Relaxed structures: Ni(111) on LiF(001) (rock salt structure)

The metal film is strained to fit the substrate, and the learned potential PET-MAD placed it. DFT then relaxed the substrate's upper half and the film's two nearest planes, with the rest of the film rigid.

The substrate's slab alone (40 F and 40 Li atoms), relaxed in r2SCAN+rVV10:
80
Lattice="2.8095 5.619 0 -8.4285 5.619 0 0 0 27.6567" pbc="T T F"
F -1.405 1.407 5.5
F -4.215 4.216 5.5
F -1.405 4.216 5.5
F 1.404 4.216 5.5
F -7.024 7.026 5.5
F -4.215 7.026 5.5
F -1.405 7.026 5.5
F -4.215 9.835 5.5
Li 0 0.003 5.559
Li -2.809 2.812 5.559
Li 0 2.812 5.559
Li -5.619 5.622 5.559
Li -2.809 5.622 5.559
Li 0 5.622 5.559
Li -5.619 8.431 5.559
Li -2.809 8.431 5.559
F 0 0.002 7.512
Li -1.404 1.407 7.5
F -2.809 2.812 7.512
F 0 2.812 7.512
Li -4.214 4.216 7.5
Li -1.404 4.216 7.5
Li 1.405 4.216 7.5
F -5.619 5.621 7.512
F -2.809 5.621 7.512
F 0 5.621 7.512
Li -7.023 7.026 7.5
Li -4.214 7.026 7.5
Li -1.404 7.026 7.5
F -5.619 8.431 7.512
F -2.809 8.431 7.512
Li -4.214 9.835 7.5
Li 0 0 9.497
F -1.405 1.405 9.497
Li -2.809 2.809 9.497
Li 0 2.809 9.497
F -4.214 4.214 9.497
F -1.405 4.214 9.497
F 1.405 4.214 9.497
Li -5.619 5.619 9.497
Li -2.809 5.619 9.497
Li 0 5.619 9.497
F -7.024 7.024 9.497
F -4.214 7.024 9.497
F -1.405 7.024 9.497
Li -5.619 8.428 9.497
Li -2.809 8.428 9.497
F -4.214 9.833 9.497
Li -1.408 1.402 11.489
F -2.812 2.807 11.477
F -0.003 2.807 11.477
Li -4.217 4.211 11.489
Li -1.407 4.211 11.489
Li 1.402 4.211 11.489
F -5.622 5.616 11.477
F -2.812 5.616 11.477
F -0.003 5.616 11.477
F 2.807 5.616 11.477
Li -7.027 7.021 11.489
Li -4.217 7.021 11.489
Li -1.407 7.021 11.489
F -5.622 8.426 11.477
F -2.812 8.426 11.477
Li -4.217 9.83 11.489
Li -2.814 2.808 13.426
Li -0.004 2.808 13.426
Li -5.623 5.617 13.426
Li -2.814 5.617 13.426
Li -0.004 5.617 13.426
Li 2.805 5.617 13.426
Li -5.623 8.427 13.426
Li -2.814 8.427 13.426
F -1.407 1.398 13.485
F -4.216 4.208 13.485
F -1.407 4.208 13.485
F 1.403 4.208 13.485
F -7.026 7.017 13.485
F -4.216 7.017 13.485
F -1.407 7.017 13.485
F -4.216 9.827 13.485

The strained film alone (48 Ni atoms), relaxed in r2SCAN+rVV10:
48
Lattice="2.8095 5.619 0 -8.4285 5.619 0 0 0 27.6567" pbc="T T F"
Ni -1.158 0.967 15.83
Ni -3.265 2.372 15.83
Ni -0.924 3.308 15.83
Ni -5.372 3.776 15.83
Ni 1.418 4.245 15.83
Ni -3.031 4.713 15.83
Ni -7.479 5.181 15.83
Ni -0.689 5.649 15.83
Ni -5.138 6.117 15.83
Ni -2.797 7.054 15.83
Ni -7.245 7.522 15.83
Ni -4.904 8.459 15.83
Ni -0.238 2.055 17.802
Ni -2.345 3.46 17.802
Ni -0.004 4.396 17.802
Ni -4.452 4.864 17.802
Ni 2.338 5.333 17.802
Ni -2.111 5.801 17.802
Ni -6.559 6.269 17.802
Ni 0.231 6.737 17.802
Ni -4.218 7.206 17.802
Ni -1.876 8.142 17.802
Ni -6.325 8.61 17.802
Ni -3.984 9.547 17.802
Ni -1.662 2.206 19.784
Ni 0.679 3.143 19.784
Ni -3.769 3.611 19.784
Ni -1.428 4.548 19.784
Ni -5.876 5.016 19.784
Ni 0.913 5.484 19.784
Ni -3.535 5.952 19.784
Ni -7.984 6.421 19.784
Ni -1.194 6.889 19.784
Ni -5.642 7.357 19.784
Ni -3.301 8.294 19.784
Ni -5.408 9.698 19.784
Ni -1.038 0.958 21.785
Ni -3.145 2.363 21.785
Ni -0.804 3.299 21.785
Ni -5.252 3.767 21.785
Ni 1.537 4.236 21.785
Ni -2.911 4.704 21.785
Ni -7.359 5.172 21.785
Ni -0.57 5.64 21.785
Ni -5.018 6.109 21.785
Ni -2.677 7.045 21.785
Ni -7.125 7.513 21.785
Ni -4.784 8.45 21.785
